Relaxed structures: Ra2ZrO4

One point defect at a time was put into Ra2ZrO4: Zr vacancy; Ra vacancy. The perfect cell has 35 atoms. Its lattice was held, and the atoms relaxed.

Ra2ZrO4 (I4/mmm), relaxed in r2SCAN:
{"group": "I4/mmm", "cell": {"a": 4.239, "c": 13.933}, "sites": [["O", "4c", 0, 0.5, 0], ["O", "4e", 0, 0, 0.1519], ["Ra", "4e", 0, 0, 0.3528], ["Zr", "2a", 0, 0, 0]]}

Ra2ZrO4 (I4/mmm), relaxed in r2SCAN+D3(BJ):
{"group": "I4/mmm", "cell": {"a": 4.227, "c": 13.886}, "sites": [["O", "4c", 0, 0.5, 0], ["O", "4e", 0, 0, 0.1523], ["Ra", "4e", 0, 0, 0.3526], ["Zr", "2a", 0, 0, 0]]}

A neutral Zr vacancy in Ra2ZrO4 (I4/mmm), 35-atom cell, spin-polarized, relaxed in r2SCAN:
{"group": "I4/m", "cell": {"a": 9.479, "c": 13.933}, "sites": [["O", "4c", 0, 0.5, 0], ["O", "4e", 0, 0, 0.181], ["O", "8h", 0.1007, 0.1949, 0.5], ["O", "8h", 0.1081, 0.212, 0], ["O", "16i", 0.098, 0.7001, 0.3472], ["Ra", "4e", 0, 0, 0.3601], ["Ra", "16i", 0.0956, 0.7107, 0.1412], ["Zr", "8h", 0.0968, 0.6989, 0.5]]}

A neutral Zr vacancy in Ra2ZrO4 (I4/mmm), 35-atom cell, spin-polarized, relaxed in PBEsol:
{"group": "I4/m", "cell": {"a": 9.417, "c": 13.78}, "sites": [["O", "4c", 0, 0.5, 0], ["O", "4e", 0, 0, 0.1836], ["O", "8h", 0.1005, 0.1957, 0.5], ["O", "8h", 0.108, 0.2099, 0], ["O", "16i", 0.0983, 0.7014, 0.3465], ["Ra", "4e", 0, 0, 0.3596], ["Ra", "16i", 0.0938, 0.7147, 0.1421], ["Zr", "8h", 0.0969, 0.6982, 0.5]]}

A neutral Zr vacancy in Ra2ZrO4 (I4/mmm), 35-atom cell, spin-polarized, relaxed in r2SCAN+D3(BJ):
{"group": "I4/m", "cell": {"a": 9.452, "c": 13.886}, "sites": [["O", "4c", 0, 0.5, 0], ["O", "4e", 0, 0, 0.1804], ["O", "8h", 0.1005, 0.1953, 0.5], ["O", "8h", 0.1077, 0.211, 0], ["O", "16i", 0.0975, 0.7007, 0.3468], ["Ra", "4e", 0, 0, 0.3596], ["Ra", "16i", 0.0956, 0.7106, 0.1417], ["Zr", "8h", 0.0974, 0.6987, 0.5]]}

A neutral Ra vacancy in Ra2ZrO4 (I4/mmm), 35-atom cell, spin-polarized, relaxed in r2SCAN:
{"group": "I4", "cell": {"a": 9.479, "c": 13.933}, "sites": [["O", "2a", 0, 0, 0.2567], ["O", "2a", 0, 0, 0.5563], ["O", "4b", 0, 0.5, 0.3941], ["O", "8c", 0.0973, 0.2012, 0.4013], ["O", "8c", 0.1, 0.6726, 0.0498], ["O", "8c", 0.1013, 0.6964, 0.7488], ["O", "8c", 0.1043, 0.2067, 0.8961], ["Ra", "2a", 0, 0, 0.7574], ["Ra", "8c", 0.0956, 0.706, 0.251], ["Ra", "8c", 0.105, 0.6983, 0.5479], ["Zr", "2a", 0, 0, 0.4043], ["Zr", "8c", 0.0983, 0.7046, 0.9027]]}

A neutral Ra vacancy in Ra2ZrO4 (I4/mmm), 35-atom cell, spin-polarized, relaxed in PBEsol:
{"group": "I4", "cell": {"a": 9.417, "c": 13.78}, "sites": [["O", "2a", 0, 0, 0.2562], ["O", "2a", 0, 0, 0.5575], ["O", "4b", 0, 0.5, 0.3933], ["O", "8c", 0.0971, 0.2016, 0.4014], ["O", "8c", 0.1018, 0.6728, 0.0509], ["O", "8c", 0.103, 0.6974, 0.7475], ["O", "8c", 0.1047, 0.2073, 0.8959], ["Ra", "2a", 0, 0, 0.7578], ["Ra", "8c", 0.0955, 0.7052, 0.2514], ["Ra", "8c", 0.1044, 0.6979, 0.5477], ["Zr", "2a", 0, 0, 0.4049], ["Zr", "8c", 0.0974, 0.7036, 0.9028]]}

A neutral Ra vacancy in Ra2ZrO4 (I4/mmm), 35-atom cell, spin-polarized, relaxed in r2SCAN+D3(BJ):
{"group": "I4", "cell": {"a": 9.452, "c": 13.886}, "sites": [["O", "2a", 0, 0, 0.2561], ["O", "2a", 0, 0, 0.5565], ["O", "4b", 0, 0.5, 0.3945], ["O", "8c", 0.0975, 0.2013, 0.4013], ["O", "8c", 0.0995, 0.6726, 0.0502], ["O", "8c", 0.1004, 0.6958, 0.7485], ["O", "8c", 0.1043, 0.2065, 0.8961], ["Ra", "2a", 0, 0, 0.757], ["Ra", "8c", 0.0956, 0.7062, 0.2505], ["Ra", "8c", 0.105, 0.6984, 0.5482], ["Zr", "2a", 0, 0, 0.4041], ["Zr", "8c", 0.0984, 0.7048, 0.9028]]}
